Relaxed structures: LaNi2O4

In LaNi2O4, every O atom was replaced by C, N or S. Each began in the structure of LaNi2O4, and the atoms and the lattice relaxed within its symmetry.

LaNi2O4 (I41/a), spin-polarized, relaxed in PBEsol:
{"group": "I4_1/a", "origin": 2, "cell": {"a": 5.756, "c": 9.624}, "sites": [["La", "4b", 0, 0.25, 0.625], ["Ni", "8c", 0, 0, 0], ["O", "16f", 0.1458, 0.0224, 0.829]]}

LaNi2O4 (I41/a), spin-polarized, relaxed in HSE06:
{"group": "I4_1/a", "origin": 2, "cell": {"a": 5.796, "c": 9.639}, "sites": [["La", "4b", 0, 0.25, 0.625], ["Ni", "8c", 0, 0, 0], ["O", "16f", 0.1428, 0.0221, 0.8275]]}

LaNi2C4 (I41/amd), unstable to distortion according to a learned potential, relaxed in PBEsol:
{"group": "I4_1/amd", "origin": 2, "cell": {"a": 4.946, "c": 12.521}, "sites": [["C", "16h", 0, 0.039, 0.3462], ["La", "4a", 0, 0.25, 0.875], ["Ni", "8d", 0, 0, 0.5]]}

LaNi2C4 (I41/amd), unstable to distortion according to a learned potential, relaxed in HSE06:
{"group": "I4_1/amd", "origin": 2, "cell": {"a": 5.006, "c": 12.531}, "sites": [["C", "16h", 0, 0.0446, 0.347], ["La", "4a", 0, 0.25, 0.875], ["Ni", "8d", 0, 0, 0.5]]}

LaNi2N4 (I41/a), unstable to distortion according to a learned potential, relaxed in PBEsol:
{"group": "I4_1/a", "origin": 2, "cell": {"a": 5.609, "c": 9.968}, "sites": [["La", "4b", 0, 0.25, 0.625], ["N", "16f", 0.1284, 0.016, 0.8288], ["Ni", "8c", 0, 0, 0]]}

LaNi2N4 (I41/a), unstable to distortion according to a learned potential, relaxed in HSE06:
{"group": "I4_1/a", "origin": 2, "cell": {"a": 5.774, "c": 9.835}, "sites": [["La", "4b", 0, 0.25, 0.625], ["N", "16f", 0.1412, 0.0054, 0.8263], ["Ni", "8c", 0, 0, 0]]}

LaNi2S4 (I41/a), spin-polarized, relaxed in PBEsol:
{"group": "I4_1/a", "origin": 2, "cell": {"a": 6.726, "c": 11.459}, "sites": [["La", "4b", 0, 0.25, 0.625], ["Ni", "8c", 0, 0, 0], ["S", "16f", 0.1367, 0.0223, 0.8262]]}

LaNi2S4 (I41/a), spin-polarized, relaxed in HSE06:
{"group": "I4_1/a", "origin": 2, "cell": {"a": 6.866, "c": 11.529}, "sites": [["La", "4b", 0, 0.25, 0.625], ["Ni", "8c", 0, 0, 0], ["S", "16f", 0.1392, 0.0233, 0.8251]]}

LaNi2C4 (I41/amd), held on the lattice of LaNi2O4, relaxed in r2SCAN:
{"group": "I4_1/amd", "origin": 2, "cell": {"a": 5.794, "c": 9.688}, "sites": [["C", "16h", 0, 0.0601, 0.3137], ["La", "4a", 0, 0.25, 0.875], ["Ni", "8d", 0, 0, 0.5]]}

LaNi2C4 (I41/amd), held on the lattice of LaNi2O4, relaxed in PBEsol:
{"group": "I4_1/amd", "origin": 2, "cell": {"a": 5.756, "c": 9.624}, "sites": [["C", "16h", 0, 0.0597, 0.3132], ["La", "4a", 0, 0.25, 0.875], ["Ni", "8d", 0, 0, 0.5]]}

LaNi2C4 (I41/amd), held on the lattice of LaNi2O4, relaxed in HSE06:
{"group": "I4_1/amd", "origin": 2, "cell": {"a": 5.796, "c": 9.638}, "sites": [["C", "16h", 0, 0.0662, 0.3148], ["La", "4a", 0, 0.25, 0.875], ["Ni", "8d", 0, 0, 0.5]]}
